Relaxed structures from a DFT study of C on As's site at the As core of the 90° Shockley partial in GaAs (F-43m)

They can include metastable forms and reference structures, such as a clean host or a free molecule. Learned potentials proposed many of the starting structures, and made any amorphous part.

The defect in the dipole's cell (As287CGa288, charge -1), relaxed in r2SCAN:
576
Lattice="19.6274 -19.6999 0.0151 21.968 19.6999 -0.0305 0 0 16.0337" pbc="T T T"
Ga 22.72 -15.997 0.009
As 15.675 -13.54 0.008
As 22.624 -13.539 0.006
Ga 17.997 -12.714 0.01
As 10.981 -10.251 0.021
As 17.969 -10.252 0.008
Ga 20.29 -9.435 0.006
As 20.327 -6.975 0.007
As 27.209 -6.99 -0.002
Ga 22.647 -6.153 0.004
Ga 29.513 -6.198 -0.002
Ga 8.594 -6.114 0.017
Ga 15.706 -6.136 0.001
As 8.501 -3.657 0.016
As 22.776 -3.692 0.003
Ga 3.798 -2.866 0.014
Ga 18.199 -2.864 0.001
Ga 25.1 -2.867 -0.006
As 18.539 -0.419 0.001
Ga 1.094 0.412 0.018
As 35.438 2.797 -0.013
As 21.144 2.872 -0.003
As 14.36 3.005 -0.01
Ga 23.476 3.707 -0.006
Ga 37.743 3.697 -0.018
Ga 16.641 3.761 0
As 30.602 6.106 0.033
As 16.707 6.197 0.005
As 23.583 6.162 -0.002
Ga 19.002 6.997 -0.002
Ga 25.913 6.975 0.003
Ga 32.94 6.958 -0.001
As 12.133 9.425 -0.015
As 19.019 9.441 0.002
As 25.946 9.437 -0.001
Ga 14.408 10.273 -0.001
Ga 21.315 10.266 -0.005
Ga 28.272 10.261 0.011
As 14.361 12.719 0.013
As 21.272 12.72 -0.011
As 28.245 12.726 -0.006
Ga 16.662 13.474 -0.001
Ga 23.574 13.543 -0.013
As 23.46 15.998 -0.024
As 3.439 -0.414 0.075
Ga 7.907 0.401 0.057
Ga 30.59 3.618 0.085
Ga 13.891 0.623 0.269
As 32.438 -0.725 0.662
Ga 11.645 0.614 1.302
As 34.713 -0.639 1.727
Ga 12.18 -6.047 1.943
As 12.243 -3.564 1.852
As 28.8 -0.483 1.941
Ga 24.337 0.423 1.932
As 10.971 2.936 1.893
Ga 8.704 7.014 1.945
As 16.975 -16.821 2.006
Ga 19.28 -15.989 2.013
As 19.169 -13.535 2.011
As 26.046 -13.506 1.988
Ga 14.47 -12.748 2.013
Ga 21.476 -12.715 2.008
As 14.467 -10.263 2.008
As 21.443 -10.259 2.006
As 28.307 -10.257 1.988
Ga 30.615 -9.497 2
Ga 9.818 -9.388 2.03
Ga 16.802 -9.433 2.014
Ga 23.747 -9.432 2.006
As 30.612 -7.075 1.999
As 16.843 -6.963 2.019
As 23.778 -6.979 2.005
As 9.829 -6.895 2.017
Ga 19.182 -6.15 2.013
Ga 26.087 -6.173 1.997
As 5.017 -3.669 2.026
As 19.315 -3.689 2.019
As 26.214 -3.718 1.983
Ga 35.092 -3.064 1.996
Ga 21.655 -2.858 2.004
Ga 28.538 -2.943 1.977
Ga 14.69 -2.804 1.98
As 21.98 -0.409 1.986
Ga 17.505 0.417 2.033
Ga 39.251 0.422 1.961
As 4.236 2.872 1.998
As 17.717 2.876 2.004
As 24.641 2.872 1.988
Ga 34.154 3.556 1.993
Ga 20.021 3.701 2.004
Ga 27.015 3.665 1.996
Ga 6.491 3.754 1.96
Ga 13.213 3.829 1.967
As 27.09 6.136 2.001
As 34.102 6.064 1.99
As 13.268 6.248 1.999
As 20.127 6.156 2.003
Ga 29.438 6.943 2.043
Ga 15.566 7.015 2.001
Ga 22.435 6.987 2.004
As 22.469 9.445 2.002
As 29.463 9.432 2.016
As 15.562 9.456 2.004
Ga 17.862 10.246 2.006
Ga 24.784 10.271 2.002
As 17.822 12.689 2.004
As 24.756 12.732 1.995
Ga 20.102 13.527 1.992
Ga 27.074 13.569 2.001
As 19.963 15.978 1.959
Ga 22.25 16.812 1.969
As 21.942 19.271 1.98
Ga 32.905 -6.293 2.105
As 32.828 -3.871 2.127
Ga 7.339 -2.791 2.063
As 15.214 -0.394 2.061
Ga 4.641 0.422 2.063
As 31.718 2.735 2.12
As 7.026 -0.337 2.201
Ga 31.067 0.337 2.399
As 11.756 -0.357 3.633
Ga 11.192 -2.746 3.913
As 38.063 -0.435 3.91
Ga 27.663 0.395 3.899
Ga 35.675 0.401 3.86
Ga 9.857 3.803 3.923
As 9.846 6.234 3.942
As 20.434 -16.826 4.015
Ga 22.727 -15.997 4.02
As 15.675 -13.547 4.013
As 22.617 -13.545 4.014
Ga 17.998 -12.72 4.013
Ga 24.909 -12.722 4.007
As 10.983 -10.266 4.025
As 17.973 -10.259 4.013
As 24.867 -10.276 4.008
Ga 27.163 -9.478 3.997
Ga 13.305 -9.388 4.004
Ga 20.294 -9.44 4.011
As 20.335 -6.981 4.01
As 27.164 -7.046 4.005
As 13.326 -6.897 3.983
Ga 29.477 -6.341 4.005
Ga 22.651 -6.153 4.007
Ga 15.684 -6.106 4.021
Ga 8.671 -6 4.028
As 29.471 -3.926 3.996
As 36.221 -3.775 4.029
As 22.786 -3.698 3.999
As 15.786 -3.639 4.032
As 8.695 -3.491 4.031
Ga 3.767 -2.879 4.014
Ga 25.111 -2.881 3.986
Ga 18.172 -2.844 4.021
As 3.434 -0.423 4.015
As 25.362 -0.426 3.972
Ga 1.115 0.417 3.99
Ga 14.055 0.402 4.047
Ga 20.881 0.421 4.025
As 28.156 2.821 4.022
As 35.41 2.848 3.989
As 14.284 2.876 3.955
As 21.157 2.873 4.005
As 7.573 2.998 3.989
Ga 16.577 3.698 3.999
Ga 23.491 3.701 3.998
Ga 37.747 3.692 3.974
As 16.673 6.156 4.005
As 23.596 6.164 4.003
Ga 32.943 6.936 4.004
Ga 12.135 7.023 4.003
Ga 18.977 6.965 4.005
Ga 25.928 6.985 4.003
As 12.127 9.447 4.009
As 19.004 9.415 4.005
As 25.968 9.457 4.002
Ga 14.435 10.204 4.036
Ga 21.301 10.253 4.003
Ga 28.3 10.3 4.012
As 21.263 12.709 3.997
As 28.303 12.786 4
Ga 16.683 13.478 4.02
Ga 23.563 13.532 3.995
As 23.435 15.986 3.979
Ga 18.833 16.811 3.974
As 18.529 -0.4 4.078
Ga 30.582 3.584 4.119
As 30.602 6.079 4.067
As 14.415 12.629 4.08
Ga 31.687 -3.06 4.187
Ga 8.066 0.608 4.289
As 31.173 -0.655 4.746
Ga 10.306 0.601 5.327
As 28.874 -0.628 5.756
As 34.781 -0.488 5.923
Ga 39.24 0.414 5.923
As 10.94 2.924 5.905
As 16.953 -16.828 6.014
Ga 19.266 -16 6.019
As 19.159 -13.543 6.021
As 26.043 -13.504 6.025
Ga 14.508 -12.705 6.018
Ga 21.468 -12.724 6.02
As 21.433 -10.267 6.018
As 28.31 -10.259 6.003
As 14.486 -10.235 6.005
Ga 30.612 -9.48 6.031
Ga 9.818 -9.396 6.029
Ga 16.819 -9.423 6.015
Ga 23.736 -9.443 6.011
As 30.604 -7.053 6.041
As 16.86 -6.962 6.01
As 23.764 -6.993 6.014
As 9.828 -6.903 6.028
Ga 26.072 -6.204 6.012
Ga 12.175 -6.05 6.007
Ga 19.196 -6.149 6.014
As 26.147 -3.758 6.012
As 4.984 -3.699 6.014
As 19.337 -3.693 6.01
As 12.229 -3.562 6.005
Ga 28.449 -3.031 5.988
Ga 35.071 -2.955 6.02
Ga 21.682 -2.865 6.011
Ga 7.295 -2.811 6.013
As 22.002 -0.417 6.02
Ga 24.324 0.431 6.001
As 4.23 2.875 6.013
As 17.692 2.879 6.012
As 24.628 2.878 6.009
Ga 13.23 3.718 5.97
Ga 20.013 3.691 6.005
Ga 26.987 3.69 6.002
Ga 34.233 3.679 6.035
Ga 6.496 3.755 6.018
As 20.119 6.15 6.01
As 34.154 6.146 6.01
As 13.255 6.167 5.992
As 27.082 6.153 6.014
Ga 8.709 7.003 5.963
Ga 15.551 6.968 6.019
Ga 22.431 6.978 6.005
Ga 29.429 6.957 6.047
As 15.568 9.407 6.041
As 22.463 9.437 6.007
As 29.459 9.44 6.022
Ga 17.864 10.221 6.013
Ga 24.778 10.257 6.005
As 17.834 12.664 6.011
As 24.744 12.717 5.999
Ga 20.109 13.528 6.002
Ga 27.06 13.547 5.997
As 19.991 15.986 5.988
Ga 22.273 16.822 5.989
As 21.966 19.283 5.962
Ga 32.9 -6.285 6.096
Ga 14.644 -2.776 6.056
As 6.743 -0.4 6.094
Ga 4.461 0.411 6.054
Ga 17.328 0.43 6.072
As 32.856 -3.853 6.167
As 14.934 -0.325 6.197
As 31.909 2.808 6.151
Ga 32.553 0.422 6.455
As 10.197 -0.384 7.638
Ga 10.812 -2.772 7.912
As 25.529 -0.424 7.944
Ga 27.929 0.405 7.904
Ga 35.926 0.383 7.883
Ga 9.872 3.773 7.925
As 20.426 -16.827 8.027
Ga 22.718 -15.998 8.026
As 15.679 -13.534 8.027
As 22.622 -13.54 8.024
Ga 18.001 -12.711 8.028
Ga 24.906 -12.679 8.017
As 10.982 -10.256 8.038
As 17.972 -10.249 8.025
As 24.881 -10.236 8.017
Ga 13.315 -9.416 8.014
Ga 20.293 -9.432 8.024
Ga 27.186 -9.437 8.008
As 20.332 -6.972 8.024
As 27.209 -6.99 8.02
As 13.357 -6.941 7.99
Ga 22.653 -6.151 8.022
Ga 29.517 -6.206 8.047
Ga 8.593 -6.115 8.033
Ga 15.707 -6.137 8.016
As 36.216 -3.8 8.01
As 8.498 -3.658 8.032
As 15.838 -3.68 8.011
As 22.793 -3.691 8.025
As 29.575 -3.749 8.039
Ga 3.792 -2.867 8.034
Ga 18.201 -2.863 8.015
Ga 25.125 -2.868 8.026
As 18.54 -0.417 8.016
As 38.222 -0.441 7.962
Ga 1.093 0.412 8.038
Ga 20.864 0.423 8.001
As 28.194 2.848 7.987
As 35.44 2.82 8.022
As 7.629 2.88 7.999
As 21.145 2.872 8.013
As 14.359 3.007 8.008
Ga 23.477 3.706 8.01
Ga 37.751 3.706 8.005
Ga 16.639 3.766 8.021
As 9.841 6.207 7.962
As 16.703 6.203 8.031
As 23.583 6.162 8.014
Ga 12.137 6.986 7.994
Ga 19 6.996 8.017
Ga 25.914 6.973 8.018
Ga 32.941 6.951 8.018
As 12.132 9.415 8.007
As 19.016 9.44 8.024
As 25.946 9.436 8.014
Ga 14.426 10.218 8.048
Ga 21.313 10.268 8.013
Ga 28.272 10.259 8.024
As 21.271 12.722 8.011
As 28.244 12.725 8.009
Ga 16.682 13.46 8.009
Ga 23.573 13.544 8.006
As 23.451 15.999 8.002
Ga 18.834 16.792 8.001
As 3.437 -0.416 8.095
Ga 7.904 0.399 8.074
Ga 30.598 3.597 8.113
As 30.607 6.09 8.051
As 14.396 12.653 8.094
Ga 31.884 -3.032 8.275
Ga 13.89 0.624 8.287
As 32.439 -0.638 8.747
Ga 11.644 0.614 9.319
As 34.73 -0.642 9.753
As 12.243 -3.564 9.867
As 10.971 2.936 9.912
As 16.976 -16.821 10.029
Ga 19.281 -15.988 10.033
As 19.169 -13.534 10.029
As 26.047 -13.504 10.006
Ga 14.47 -12.748 10.033
Ga 21.476 -12.715 10.027
As 14.467 -10.263 10.026
As 21.444 -10.258 10.025
As 28.31 -10.254 10.007
Ga 30.618 -9.492 10.021
Ga 9.818 -9.388 10.045
Ga 16.802 -9.432 10.031
Ga 23.748 -9.431 10.026
As 30.616 -7.07 10.04
As 16.844 -6.963 10.035
As 23.78 -6.978 10.024
As 9.829 -6.895 10.032
Ga 26.089 -6.172 10.024
Ga 19.182 -6.15 10.028
Ga 12.18 -6.047 9.959
As 5.017 -3.669 10.043
As 19.315 -3.688 10.032
As 26.22 -3.717 10.035
Ga 35.09 -3.074 10.043
Ga 21.656 -2.858 10.018
Ga 14.69 -2.804 9.995
As 28.818 -0.484 9.979
As 21.983 -0.409 10.001
Ga 17.504 0.417 10.048
Ga 24.343 0.424 9.952
Ga 39.255 0.423 9.993
As 4.236 2.872 10.015
As 17.717 2.876 10.022
As 24.641 2.872 10.004
Ga 34.15 3.557 10.035
Ga 20.021 3.701 10.021
Ga 27.016 3.664 10.018
Ga 6.491 3.755 9.977
Ga 13.212 3.829 9.986
As 27.091 6.136 10.017
As 34.102 6.064 10.014
As 13.269 6.248 10.021
As 20.127 6.156 10.021
Ga 8.705 7.016 9.963
Ga 15.566 7.016 10.038
Ga 22.435 6.988 10.019
As 22.469 9.446 10.018
As 29.463 9.431 10.029
Ga 17.861 10.248 10.029
Ga 24.784 10.271 10.017
As 17.82 12.691 10.03
As 24.756 12.732 10.013
Ga 20.1 13.527 10.017
Ga 27.074 13.569 10.017
As 19.962 15.979 10.025
Ga 22.249 16.812 10.008
As 21.944 19.271 10.003
Ga 28.544 -2.943 10.076
Ga 7.339 -2.791 10.08
As 15.214 -0.394 10.076
Ga 4.641 0.423 10.081
Ga 29.439 6.943 10.055
As 15.563 9.456 10.067
Ga 32.907 -6.279 10.154
As 7.026 -0.337 10.219
As 31.714 2.735 10.17
As 32.834 -3.858 10.344
Ga 31.068 0.335 10.527
As 11.757 -0.357 11.65
Ga 11.193 -2.746 11.929
As 38.049 -0.435 11.932
Ga 27.668 0.393 11.931
Ga 35.652 0.373 11.915
Ga 9.859 3.81 11.942
As 20.438 -16.825 12.034
Ga 22.73 -15.995 12.038
As 15.672 -13.55 12.032
As 22.62 -13.544 12.032
Ga 17.995 -12.722 12.031
Ga 24.912 -12.719 12.025
As 10.982 -10.26 12.042
As 17.971 -10.261 12.03
As 24.872 -10.273 12.027
Ga 27.169 -9.472 12.019
Ga 13.306 -9.385 12.021
Ga 20.291 -9.441 12.028
As 20.331 -6.982 12.027
As 27.168 -7.042 12.026
As 13.326 -6.895 11.999
Ga 22.646 -6.154 12.024
Ga 15.684 -6.106 12.037
Ga 8.672 -5.999 12.043
As 22.772 -3.698 12.019
As 15.784 -3.639 12.046
As 8.697 -3.491 12.047
Ga 3.773 -2.878 12.035
Ga 25.09 -2.879 12.015
Ga 18.169 -2.845 12.034
As 3.437 -0.421 12.035
As 25.362 -0.424 11.993
Ga 1.118 0.418 12.011
Ga 20.88 0.421 12.039
As 28.154 2.823 12.045
As 35.408 2.831 12.021
As 14.285 2.875 11.973
As 21.157 2.873 12.02
As 7.575 3.002 12.006
Ga 16.579 3.694 12.019
Ga 23.49 3.702 12.013
Ga 37.741 3.687 11.996
As 16.677 6.15 12.031
As 9.849 6.242 11.96
As 23.597 6.165 12.017
Ga 32.942 6.944 12.024
Ga 12.138 7.034 12.023
Ga 18.978 6.967 12.024
Ga 25.928 6.987 12.018
As 19.006 9.418 12.026
As 12.131 9.46 12.03
As 25.969 9.457 12.017
Ga 21.302 10.252 12.022
Ga 28.3 10.301 12.026
As 21.263 12.706 12.018
As 28.305 12.786 12.015
Ga 16.658 13.494 12.032
Ga 23.563 13.531 12.014
As 23.443 15.986 12.005
Ga 18.776 16.81 12.029
Ga 29.476 -6.324 12.053
As 29.568 -3.917 12.064
As 36.151 -3.765 12.113
As 18.529 -0.401 12.092
Ga 14.056 0.401 12.064
Ga 30.575 3.609 12.148
As 30.597 6.097 12.086
Ga 14.42 10.268 12.085
As 14.378 12.703 12.169
Ga 8.068 0.612 12.305
Ga 31.836 -3.197 12.593
As 31.183 -0.718 12.853
Ga 10.308 0.603 13.343
As 28.858 -0.653 13.787
As 34.707 -0.562 13.933
Ga 39.234 0.411 13.938
As 10.941 2.927 13.922
As 16.956 -16.83 14.03
Ga 19.267 -16 14.035
As 19.159 -13.543 14.038
As 26.056 -13.49 14.042
Ga 14.508 -12.702 14.035
Ga 21.467 -12.725 14.037
As 21.431 -10.269 14.035
As 14.486 -10.233 14.022
As 28.339 -10.227 14.019
Ga 9.818 -9.392 14.046
Ga 16.818 -9.422 14.032
Ga 23.734 -9.445 14.028
Ga 30.646 -9.417 14.048
As 16.858 -6.962 14.027
As 23.756 -6.997 14.031
As 9.828 -6.899 14.045
Ga 26.062 -6.209 14.029
Ga 19.192 -6.15 14.03
Ga 12.176 -6.049 14.024
As 26.131 -3.765 14.027
As 4.992 -3.699 14.031
As 19.325 -3.694 14.026
As 12.23 -3.561 14.022
Ga 28.436 -3.064 14.007
Ga 21.665 -2.864 14.027
Ga 7.301 -2.809 14.03
As 21.995 -0.416 14.035
Ga 24.315 0.435 14.016
As 4.237 2.882 14.03
As 17.695 2.872 14.029
As 24.624 2.882 14.026
Ga 13.231 3.721 13.987
Ga 20.015 3.69 14.022
Ga 26.982 3.695 14.021
Ga 6.503 3.766 14.035
As 20.122 6.149 14.026
As 13.256 6.17 14.008
As 27.079 6.158 14.031
As 34.155 6.154 14.027
Ga 8.723 7.029 13.98
Ga 15.55 6.977 14.035
Ga 22.434 6.977 14.022
As 22.466 9.435 14.023
As 29.457 9.45 14.039
Ga 17.862 10.235 14.03
Ga 24.781 10.257 14.022
As 17.82 12.676 14.028
As 24.747 12.716 14.016
Ga 20.097 13.524 14.019
Ga 27.062 13.547 14.013
As 19.986 15.982 14.005
Ga 22.267 16.823 14.006
As 21.963 19.284 13.979
As 30.681 -6.98 14.056
Ga 32.895 -5.873 14.128
Ga 34.72 -3.105 14.053
Ga 14.645 -2.776 14.073
As 6.747 -0.399 14.111
Ga 4.466 0.416 14.071
Ga 17.329 0.426 14.089
Ga 34.231 3.69 14.052
Ga 29.423 6.971 14.065
As 15.567 9.419 14.057
C 32.872 -3.848 14.183
As 14.935 -0.326 14.214
As 31.904 2.839 14.166
Ga 32.538 0.465 14.492
As 10.198 -0.384 15.654
Ga 32.045 -3.193 15.911
Ga 10.814 -2.771 15.929
Ga 35.895 0.342 15.861
Ga 27.914 0.403 15.902
Ga 9.873 3.778 15.941
As 20.428 -16.827 16.042
Ga 24.907 -12.678 16.033
As 24.883 -10.235 16.032
Ga 13.315 -9.414 16.031
Ga 27.189 -9.434 16.02
As 13.356 -6.94 16.007
As 36.15 -3.796 15.973
As 15.837 -3.68 16.029
As 29.643 -3.749 16.009
As 25.515 -0.423 15.957
As 38.204 -0.443 15.97
Ga 20.861 0.423 16.019
As 28.19 2.849 16
As 7.631 2.883 16.015
As 9.843 6.213 15.978
Ga 12.139 6.995 16.007
Ga 18.78 16.791 15.981
